Relaxed surfaces of HgV2O6 (Pbca)

Miller indices refer to the conventional cell with roughly a = 4.9 Å, b = 14.4 Å, c = 5.9 Å. A slab's termination, or an adsorbate's site, needn't be the most stable one. Unless it was free, the lattice is the bulk crystal's, which may come from another functional.

A (001) slab (8 Hg, 48 O and 16 V atoms), relaxed in r2SCAN+rVV10:
72
Lattice="4.8761 0 0 0 14.4061 0 0 0 25.5122" pbc="T T F"
O 1.189 5.668 7.167
O 1.249 12.871 7.167
O 0.251 1.658 7.436
O 2.187 8.861 7.436
O 3.589 3.792 7.729
O 3.725 10.995 7.729
Hg 0.234 7.178 8.18
Hg 2.204 14.381 8.18
V 2.208 4.788 8.254
V 0.23 11.991 8.254
V 4.542 2.53 8.627
V 2.772 9.734 8.627
O 1.179 3.643 9.095
O 1.259 10.846 9.095
O 3.096 1.537 9.174
O 2.833 5.929 9.23
O 4.218 8.74 9.174
O 4.481 13.132 9.23
O 0.68 1.522 10.124
O 1.758 8.725 10.124
O 3.661 3.49 10.633
O 0.27 5.741 10.585
O 3.653 10.693 10.633
O 2.168 12.945 10.585
V 2.138 2.402 10.859
V 0.3 9.605 10.859
Hg 2.479 7.192 11.297
Hg 4.835 14.396 11.297
V 4.615 4.662 11.634
V 2.699 11.865 11.634
O 2.661 1.269 11.885
O 1.227 3.502 11.898
O 4.654 8.472 11.885
O 1.211 10.705 11.898
O 3.155 5.53 12.32
O 4.159 12.733 12.32
O 0.717 5.53 13.192
O 1.721 12.733 13.192
O 0.223 1.269 13.627
O 3.666 3.502 13.614
O 2.215 8.472 13.627
O 3.649 10.705 13.614
V 2.177 4.662 13.878
V 0.261 11.865 13.878
Hg 0.041 7.192 14.215
Hg 2.397 14.396 14.215
V 4.576 2.402 14.653
V 2.738 9.605 14.653
O 1.223 3.49 14.879
O 2.708 5.741 14.927
O 1.215 10.693 14.879
O 4.606 12.945 14.927
O 3.118 1.522 15.388
O 4.196 8.725 15.388
O 0.658 1.537 16.339
O 0.395 5.929 16.282
O 1.78 8.74 16.339
O 2.043 13.132 16.282
O 3.617 3.643 16.417
O 3.697 10.846 16.417
V 2.104 2.53 16.886
V 0.334 9.734 16.886
V 4.646 4.788 17.258
Hg 2.672 7.178 17.332
V 2.668 11.991 17.258
Hg 4.642 14.381 17.332
O 1.151 3.792 17.783
O 1.287 10.995 17.783
O 2.689 1.658 18.076
O 4.625 8.861 18.076
O 3.627 5.668 18.345
O 3.687 12.871 18.345
